Relaxed point defects in NiSi (P213)

Each is one defect in a periodic cell, named by the atoms that it adds and removes. Nearby atoms may have rearranged, and its site needn't be the most stable one. Unless it was free, the lattice is the bulk crystal's, which may come from another functional.

P in place of one Ni atom (Ni35PSi36), relaxed in r2SCAN:
72
Lattice="0 -4.4643 -8.9286 -8.9286 0 4.4643 -4.4643 8.9286 0" pbc="T T T"
Si -2.608 -2.659 -7.159
Ni -4.904 -1.795 -7.132
Ni -4.975 2.541 -7.01
Si -4.852 -4.033 -6.252
Ni -2.678 -0.443 -6.26
Si -4.81 4.925 -6.344
Ni -7.169 -0.478 -6.195
Si -4.912 0.381 -6.204
Ni -7.087 4.034 -6.247
Ni -1.741 -2.691 -4.917
Ni -6.149 -2.635 -4.91
Si -3.986 -1.792 -4.88
Ni -10.701 1.841 -4.894
Ni -6.238 1.804 -4.864
Si -8.486 2.706 -4.894
Si -4.024 2.682 -4.877
Si -8.467 -1.867 -4.809
P -8.787 -4.296 -4.338
Si -1.788 -0.447 -4.068
Si -10.718 -0.383 -4.03
Si -6.239 -0.406 -4.006
Ni -8.46 0.495 -4.011
Ni -3.983 0.46 -4.003
Si -6.229 4.045 -4.034
Si -10.779 4.115 -3.999
Ni -8.433 4.916 -4.006
Ni -3.999 4.926 -3.992
Si -7.163 -2.704 -2.714
Ni -4.889 -1.756 -2.659
Si -7.126 1.82 -2.653
Si -11.621 1.856 -2.668
Si -2.68 1.85 -2.682
Ni -9.366 2.719 -2.683
Ni -4.924 2.689 -2.667
Si -7.116 6.264 -2.66
Ni -4.914 7.125 -2.699
Ni -9.38 -1.69 -2.64
Ni -7.129 -0.428 -1.764
Ni -2.72 -0.445 -1.829
Si -9.343 0.476 -1.807
Si -4.9 0.454 -1.802
Ni -7.125 4.023 -1.764
Ni -2.685 4.071 -1.776
Si -9.322 4.913 -1.783
Si -4.91 4.887 -1.79
Ni -11.557 4.025 -1.704
Ni -10.703 1.783 -0.466
Ni -1.902 1.939 -0.515
Ni -10.687 6.262 -0.456
Si -4.011 6.969 -0.494
Si -8.47 -1.789 -0.42
Ni -6.25 1.783 -0.438
Si -8.487 2.683 -0.428
Si -4.069 2.701 -0.433
Ni -6.28 6.196 -0.426
Si -8.498 7.124 -0.439
Si -6.221 -0.437 0.407
Ni -8.45 0.469 0.423
Ni -4.017 0.483 0.441
Si -10.705 4.046 0.452
Si -6.283 4.007 0.483
Ni -8.475 4.912 0.494
Ni -4.041 4.888 0.5
Si -6.415 8.401 0.453
Ni -9.355 2.696 1.794
Si -11.557 6.267 1.782
Ni -9.328 7.138 1.789
Si -7.119 1.76 1.857
Si -7.135 6.23 1.858
Si -9.463 0.474 2.488
Ni -11.465 8.418 2.572
Si -9.363 4.897 2.713

P in place of one Si atom (Ni36PSi35), relaxed in r2SCAN:
72
Lattice="0 -4.4643 -8.9286 -8.9286 0 4.4643 -4.4643 8.9286 0" pbc="T T T"
Ni -4.907 2.683 -7.153
Si -2.662 -2.665 -7.125
Si -4.9 -4.021 -6.258
Si -4.891 0.44 -6.262
Si -4.918 4.878 -6.254
Ni -2.684 -0.451 -6.236
Ni -7.137 -0.444 -6.247
Ni -7.158 4.009 -6.246
Ni -6.254 -2.677 -4.914
Ni -1.774 -2.677 -4.914
Si -8.509 -1.79 -4.918
Si -4.031 -1.802 -4.897
Ni -10.707 1.769 -4.914
Ni -6.243 1.795 -4.924
Si -8.497 2.664 -4.89
Si -4.02 2.668 -4.899
Si -10.717 4.01 -4.051
Ni -8.485 -4.024 -4.02
Si -10.723 -0.437 -4.02
Si -6.253 -0.402 -4.037
Si -1.796 -0.429 -4.025
Ni -8.474 0.446 -4.015
Ni -4.002 0.462 -4.011
Si -6.262 4.037 -4.035
Ni -8.48 4.914 -4.009
Ni -4.012 4.915 -4.011
P -7.122 -2.662 -2.658
Ni -9.382 -1.793 -2.678
Ni -4.893 -1.772 -2.699
Si -11.584 1.801 -2.662
Si -7.127 1.801 -2.667
Si -2.66 1.803 -2.663
Ni -9.374 2.688 -2.673
Ni -4.913 2.683 -2.687
Si -7.126 6.267 -2.669
Ni -4.918 7.149 -2.671
Ni -7.163 -0.425 -1.772
Ni -2.678 -0.445 -1.773
Si -9.361 0.429 -1.8
Si -4.9 0.425 -1.801
Ni -11.606 4.011 -1.789
Ni -7.131 4.01 -1.787
Ni -2.68 4.012 -1.775
Si -9.332 4.897 -1.789
Si -4.889 4.896 -1.796
Ni -10.696 1.781 -0.451
Ni -6.246 6.247 -0.458
Si -8.496 -1.79 -0.403
Ni -6.229 1.789 -0.449
Ni -1.782 1.78 -0.447
Si -8.481 2.667 -0.432
Si -4.026 2.668 -0.431
Ni -10.7 6.232 -0.423
Si -8.505 7.131 -0.437
Si -4.026 7.128 -0.435
Si -6.261 -0.436 0.424
Si -10.727 4.032 0.431
Si -6.256 4.036 0.43
Si -6.263 8.493 0.433
Ni -8.472 0.462 0.462
Ni -4.012 0.453 0.452
Ni -8.466 4.919 0.454
Ni -4.007 4.918 0.457
Si -7.122 1.806 1.801
Ni -9.379 2.692 1.774
Ni -4.911 2.69 1.782
Si -11.59 6.262 1.806
Si -7.127 6.269 1.794
Ni -9.377 7.158 1.792
Ni -7.149 -0.446 2.677
Si -9.361 0.438 2.667
Si -9.355 4.901 2.662
